Relaxed structures: P2/c NiWO4(120) on P3221 SiO2(10-10)

1 cell of NiWO4(120) on 2 of SiO2(10-10), with [001] along [1-210]; the film is strained by +0.5% and −0.4% in the plane and +0.2% along its normal. The learned potential PET-MAD placed the film on the substrate, for up to three pairs of terminations. DFT then relaxed up to 6 Å on each side of the interface, with the rest of the substrate held and the rest of the film rigid, and the same atoms of each slab alone.

The interface (16 Ni, 124 O, 30 Si and 16 W atoms), relaxed in r2SCAN+rVV10:
186
Lattice="4.874 0 0 0 10.7655 0 0 0 56" pbc="T T F"
O 0.984 3.945 7.482
O 0.984 9.328 7.482
O 2.753 0.761 7.721
O 2.753 6.143 7.721
Si 1.468 5.165 8.271
Si 1.468 10.547 8.271
Si 3.839 1.584 8.489
Si 3.839 6.967 8.489
O 0.406 1.032 8.578
O 0.406 6.415 8.578
O 3.558 2.802 9.434
O 3.558 8.185 9.434
O 1.97 4.863 9.836
O 1.97 10.246 9.836
Si 2.636 3.586 10.531
Si 2.636 8.969 10.531
O 1.626 2.47 11.106
O 1.626 7.852 11.106
O 3.572 4.16 11.717
O 3.572 9.543 11.717
O 4.532 1.18 12.241
O 4.532 6.563 12.241
Si 1.129 1.802 12.486
Si 1.129 7.185 12.486
Si 3.569 0 12.786
Si 3.569 5.383 12.786
O 2.092 0.604 13.012
O 2.092 5.987 13.012
O 1.107 2.984 13.581
O 1.107 8.367 13.581
O 4.112 4.779 14.178
O 4.112 10.161 14.178
Si 0.173 3.588 14.747
Si 0.173 8.971 14.747
O 4.112 2.398 15.315
O 4.112 7.781 15.315
O 1.107 4.193 15.913
O 1.107 9.575 15.913
O 2.092 1.19 16.481
O 2.092 6.573 16.481
Si 3.569 1.794 16.707
Si 3.569 7.177 16.707
Si 1.132 0 17.007
Si 1.132 5.383 17.007
O 4.529 0.604 17.233
O 4.529 5.987 17.233
O 3.544 2.984 17.802
O 3.544 8.367 17.802
O 1.675 4.779 18.399
O 1.675 10.161 18.399
Si 2.61 3.588 18.968
Si 2.61 8.971 18.968
O 1.675 2.398 19.536
O 1.675 7.781 19.536
O 3.544 4.193 20.134
O 3.544 9.575 20.134
O 4.529 1.19 20.702
O 4.529 6.573 20.702
Si 1.132 1.794 20.928
Si 1.132 7.177 20.928
Si 3.569 0 21.228
Si 3.569 5.383 21.228
O 2.092 0.604 21.454
O 2.092 5.987 21.454
O 1.107 2.984 22.023
O 1.107 8.367 22.023
O 4.116 4.773 22.62
O 4.118 10.175 22.62
Si 0.154 3.561 23.183
Si 0.195 9.003 23.194
O 4.078 2.375 23.749
O 4.128 7.839 23.794
O 1.133 9.648 24.34
O 1.113 4.098 24.358
O 2.07 6.495 24.731
O 2.115 1.234 25.091
Si 3.521 7.113 25.09
Si 3.602 1.836 25.196
Si 1.122 5.355 25.371
Si 1.145 0.01 25.506
O 4.474 5.874 25.517
O 4.556 0.649 25.73
O 3.665 3.081 26.233
O 3.336 8.169 26.297
O 1.719 4.782 26.776
O 1.621 10.066 26.872
O 0.988 7.464 27.345
Si 2.115 8.575 27.285
Si 3.007 4.024 27.357
O 4.087 5.012 28.112
O 2.803 3.165 28.741
Ni 0.269 6.552 28.782
O 2.711 8.713 28.822
W 4.275 3.838 29.816
O 0.817 5.049 29.943
O 0.182 2.298 30.033
O 1.057 10.473 30.155
O 0.462 7.806 30.26
W 1.93 9.004 30.484
Ni 4.383 0.625 30.906
O 2.861 7.156 31.204
O 2.729 1.568 31.328
O 3.452 4.293 31.33
O 3.511 9.585 31.314
Ni 1.84 5.377 31.718
W 4.361 7.799 32.145
O 1.071 8.878 32.359
O 1.11 3.607 32.478
O 0.205 6.193 32.496
O 0.354 0.936 32.655
W 1.909 2.009 32.819
Ni 4.32 4.423 33.259
O 2.652 5.495 33.626
O 2.784 0.283 33.691
O 3.588 8.219 33.715
O 3.45 2.67 33.756
Ni 1.905 9.283 34.158
W 4.322 0.955 34.586
O 1.025 1.982 34.773
O 1.108 7.437 34.901
O 0.251 10.154 34.9
O 0.337 4.844 35.03
W 1.906 5.881 35.219
Ni 4.328 8.279 35.659
O 2.679 9.423 36.028
O 2.769 4.203 36.071
O 3.46 6.52 36.133
O 3.549 1.297 36.176
Ni 1.901 2.443 36.545
W 4.324 4.841 36.986
O 1.02 5.877 37.173
O 1.102 0.567 37.301
O 0.245 3.283 37.301
O 0.332 8.739 37.431
W 1.901 9.776 37.619
Ni 4.322 1.408 38.06
O 2.673 2.552 38.429
O 2.764 8.097 38.471
O 3.455 10.415 38.533
O 3.544 5.192 38.576
Ni 1.895 6.338 38.946
W 4.319 8.736 39.386
O 1.014 9.772 39.574
O 1.097 4.461 39.702
O 0.24 7.178 39.701
O 0.326 1.868 39.831
W 1.895 2.905 40.02
Ni 4.317 5.303 40.46
O 2.667 6.447 40.829
O 2.758 1.226 40.872
O 3.449 3.544 40.934
O 3.538 9.087 40.977
Ni 1.89 10.232 41.346
W 4.313 1.865 41.787
O 1.009 2.901 41.974
O 0.234 0.307 42.102
O 1.091 8.356 42.102
O 0.321 5.763 42.231
W 1.89 6.8 42.42
Ni 4.333 9.214 42.947
O 2.752 5.139 43.293
O 3.41 7.485 43.349
O 3.546 2.248 43.358
O 2.647 10.295 43.395
Ni 1.855 3.394 43.709
W 4.302 5.81 44.228
O 0.99 6.843 44.411
O 0.16 4.185 44.506
O 1.102 1.524 44.566
O 0.324 9.659 44.811
W 1.861 10.723 44.941
Ni 4.249 2.425 45.294
O 2.536 3.473 45.666
O 3.58 6.21 45.767
O 2.81 9.013 45.915
O 3.311 0.716 45.975
Ni 1.858 7.144 46.246
W 4.379 9.596 46.798
O 0.972 0.067 46.89
O 0.054 3.113 47.034
W 1.67 3.786 47.204
O 0.35 8.12 47.177
O 1.599 5.527 47.499
Ni 2.475 0.874 47.874
O 3.636 10.148 48.321
O 2.402 2.72 48.447

The strained slab of P2/c NiWO4(120) alone (16 Ni, 64 O and 16 W atoms), relaxed in r2SCAN+rVV10:
96
Lattice="4.874 0 0 0 10.7655 0 0 0 33.6" pbc="T T F"
O 3.871 5.052 6.929
O 2.659 8.434 7.116
Ni 3.694 6.857 7.545
O 4.753 2.279 7.929
W 4.622 4.03 8.202
O 1.028 10.438 8.265
O 1.343 4.768 8.363
O 0.351 7.744 8.513
W 1.865 8.947 8.628
Ni 4.369 0.633 9.071
O 2.904 7.058 9.409
O 3.438 9.535 9.531
O 2.715 1.56 9.56
O 3.679 4.315 9.707
Ni 2.002 5.342 10.109
W 4.391 7.825 10.443
O 1.06 8.868 10.609
O 1.188 3.587 10.807
O 0.273 6.234 10.798
O 0.362 0.934 10.886
W 1.938 1.947 11.079
Ni 4.394 4.413 11.579
O 2.789 0.285 11.979
O 3.489 2.645 12.03
O 2.716 5.506 11.958
O 3.562 8.236 11.987
Ni 1.906 9.295 12.447
W 4.34 0.987 12.886
O 1.034 1.994 13.071
O 1.117 7.449 13.199
O 0.259 10.166 13.198
O 0.346 4.855 13.328
W 1.915 5.893 13.517
Ni 4.337 8.29 13.957
O 2.687 9.434 14.326
O 2.778 4.214 14.369
O 3.469 6.531 14.431
O 3.558 1.309 14.474
Ni 1.91 2.454 14.844
W 4.333 4.853 15.284
O 1.029 5.888 15.471
O 1.111 0.578 15.599
O 0.254 3.295 15.599
O 0.341 8.75 15.729
W 1.91 9.787 15.917
Ni 4.331 1.419 16.358
O 2.682 2.563 16.727
O 2.772 8.108 16.769
O 3.464 10.426 16.831
O 3.552 5.203 16.874
Ni 1.904 6.349 17.244
W 4.327 8.747 17.684
O 1.023 9.783 17.872
O 1.106 4.473 18
O 0.248 7.189 17.999
O 0.335 1.879 18.129
W 1.904 2.917 18.318
Ni 4.326 5.314 18.758
O 2.676 6.458 19.127
O 2.767 1.238 19.17
O 3.458 3.555 19.232
O 3.547 9.098 19.274
Ni 1.899 10.244 19.644
W 4.322 1.876 20.085
O 1.018 2.912 20.272
O 0.243 0.319 20.4
O 1.1 8.367 20.4
O 0.33 5.774 20.53
W 1.899 6.811 20.718
Ni 4.342 9.225 21.245
O 2.761 5.151 21.591
O 3.419 7.496 21.647
O 3.555 2.259 21.656
O 2.656 10.307 21.693
Ni 1.864 3.405 22.007
W 4.311 5.821 22.526
O 0.999 6.854 22.709
O 0.169 4.197 22.804
O 1.111 1.535 22.864
O 0.333 9.67 23.109
W 1.87 10.734 23.24
Ni 4.258 2.436 23.592
O 2.545 3.484 23.964
O 3.589 6.222 24.065
O 2.819 9.024 24.213
O 3.32 0.728 24.273
Ni 1.867 7.155 24.544
W 4.388 9.607 25.096
O 0.981 0.078 25.188
O 0.063 3.125 25.332
W 1.679 3.798 25.502
O 0.359 8.132 25.475
O 1.608 5.539 25.797
Ni 2.484 0.885 26.172
O 3.645 10.159 26.619
O 2.41 2.732 26.745

The interface (16 Ni, 124 O, 30 Si and 16 W atoms), relaxed in r2SCAN+rVV10:
186
Lattice="4.874 0 0 0 10.7655 0 0 0 56" pbc="T T F"
O 4.473 4.505 7.094
O 4.473 9.888 7.094
Si 4.843 3.753 8.346
Si 4.843 9.136 8.346
O 4.135 2.419 8.888
O 4.135 7.802 8.888
O 1.075 4.196 9.442
O 1.075 9.578 9.442
O 2.128 1.178 10.032
O 2.128 6.56 10.032
Si 3.595 1.794 10.277
Si 3.595 7.177 10.277
Si 1.16 5.38 10.553
Si 1.16 10.763 10.553
O 4.555 0.599 10.784
O 4.555 5.982 10.784
O 3.562 2.972 11.38
O 3.562 8.355 11.38
O 1.696 4.76 11.937
O 1.696 10.143 11.937
Si 2.619 3.579 12.54
Si 2.619 8.961 12.54
O 1.676 2.396 13.104
O 1.676 7.778 13.104
O 3.544 4.193 13.705
O 3.544 9.575 13.705
O 4.529 1.19 14.273
O 4.529 6.573 14.273
Si 1.132 1.794 14.499
Si 1.132 7.177 14.499
Si 3.569 0 14.799
Si 3.569 5.383 14.799
O 2.092 0.604 15.025
O 2.092 5.987 15.025
O 1.107 2.984 15.593
O 1.107 8.367 15.593
O 4.112 4.779 16.191
O 4.112 10.161 16.191
Si 0.173 3.588 16.76
Si 0.173 8.971 16.76
O 4.112 2.398 17.328
O 4.112 7.781 17.328
O 1.107 4.193 17.926
O 1.107 9.575 17.926
O 2.092 1.19 18.494
O 2.092 6.573 18.494
Si 3.569 1.794 18.72
Si 3.569 7.177 18.72
Si 1.132 0 19.02
Si 1.132 5.383 19.02
O 4.529 0.604 19.246
O 4.529 5.987 19.246
O 3.544 2.984 19.814
O 3.544 8.367 19.814
O 1.675 4.779 20.412
O 1.675 10.161 20.412
Si 2.61 3.588 20.981
Si 2.61 8.971 20.981
O 1.675 2.398 21.549
O 1.675 7.781 21.549
O 3.544 4.193 22.147
O 3.544 9.575 22.147
O 4.529 1.19 22.715
O 4.529 6.573 22.715
Si 1.132 1.794 22.941
Si 1.132 7.177 22.941
Si 3.565 5.393 23.223
Si 3.579 10.754 23.257
O 2.096 0.595 23.449
O 2.086 5.98 23.45
O 1.146 3.017 24.02
O 1.045 8.281 24.117
O 4.135 4.839 24.615
O 4.125 10.1 24.64
Si 0.16 3.62 25.151
Si 0.058 8.838 25.271
O 4.053 2.416 25.55
O 3.929 7.692 25.854
O 2.25 0.776 26.357
O 0.958 4.2 26.43
O 0.972 9.272 26.544
Si 3.528 1.645 26.855
Si 1.235 10.693 27.267
O 4.689 0.649 27.407
O 2.605 5.962 27.441
Si 3.683 7.167 27.384
Si 1.209 5.211 27.648
O 0.15 6.401 27.904
O 3.132 2.575 28.082
O 3.264 8.451 28.283
O 1.9 10.601 28.777
O 1.196 4.241 29.011
Ni 2.873 1.543 29.601
W 3.045 9.449 29.979
O 4.289 10.713 30.223
O 4.019 2.76 30.608
W 0.54 3.982 30.714
O 4.477 5.431 30.684
O 3.644 7.984 30.728
O 1.61 2.067 31.309
Ni 2.932 6.309 31.379
O 1.986 9.949 31.378
O 2.103 4.48 31.659
O 1.28 7.261 31.698
Ni 0.491 0.288 31.974
W 3.019 2.764 32.499
O 4.583 3.761 32.728
O 3.692 1.115 32.785
O 4.605 9.35 32.862
O 3.833 6.637 33.068
W 0.504 7.747 33.196
Ni 2.927 10.14 33.576
O 1.268 0.446 33.966
O 2.188 3.134 34.043
O 1.401 5.988 34.053
O 2.063 8.39 34.103
Ni 0.524 4.223 34.519
W 2.934 6.651 34.939
O 4.516 7.684 35.127
O 4.599 2.373 35.255
O 3.742 5.09 35.255
O 3.828 10.546 35.385
W 0.523 0.817 35.573
Ni 2.945 3.215 36.014
O 1.296 4.359 36.383
O 1.386 9.904 36.425
O 2.077 1.456 36.487
O 2.166 6.999 36.53
Ni 0.518 8.145 36.9
W 2.941 10.543 37.34
O 4.511 0.813 37.528
O 4.593 6.268 37.655
O 3.736 8.985 37.655
O 3.823 3.675 37.785
W 0.518 4.712 37.974
Ni 2.94 7.109 38.414
O 1.381 3.033 38.826
O 1.29 8.253 38.783
O 2.16 0.128 38.93
O 2.072 5.35 38.888
Ni 0.512 1.274 39.3
W 2.936 3.672 39.741
O 4.505 4.708 39.928
O 3.731 2.114 40.056
O 4.588 10.163 40.056
O 3.817 7.569 40.185
W 0.512 8.607 40.374
Ni 2.934 0.238 40.815
O 1.284 1.383 41.184
O 1.375 6.928 41.226
O 2.155 4.022 41.331
O 2.066 9.245 41.288
Ni 0.507 5.168 41.701
W 2.93 7.566 42.141
O 4.5 8.602 42.328
O 4.582 3.292 42.456
O 3.725 6.008 42.456
O 3.812 0.698 42.586
W 0.507 1.736 42.775
Ni 2.95 4.15 43.301
O 1.369 0.075 43.647
O 2.027 2.421 43.703
O 1.264 5.231 43.749
O 2.163 7.949 43.713
Ni 0.472 9.095 44.063
W 2.919 0.746 44.583
O 4.481 1.779 44.765
O 4.593 7.225 44.92
O 3.651 9.887 44.86
O 3.815 4.595 45.165
W 0.478 5.659 45.296
Ni 2.866 8.126 45.648
O 1.153 9.174 46.021
O 2.197 1.146 46.122
O 1.427 3.949 46.269
O 1.928 6.418 46.329
Ni 0.475 2.08 46.601
W 2.996 4.532 47.152
O 4.463 5.768 47.244
O 3.545 8.815 47.388
O 3.841 3.056 47.532
W 0.287 9.488 47.559
O 0.216 0.463 47.853
Ni 1.092 6.575 48.229
O 2.253 5.083 48.675
O 1.019 8.422 48.801
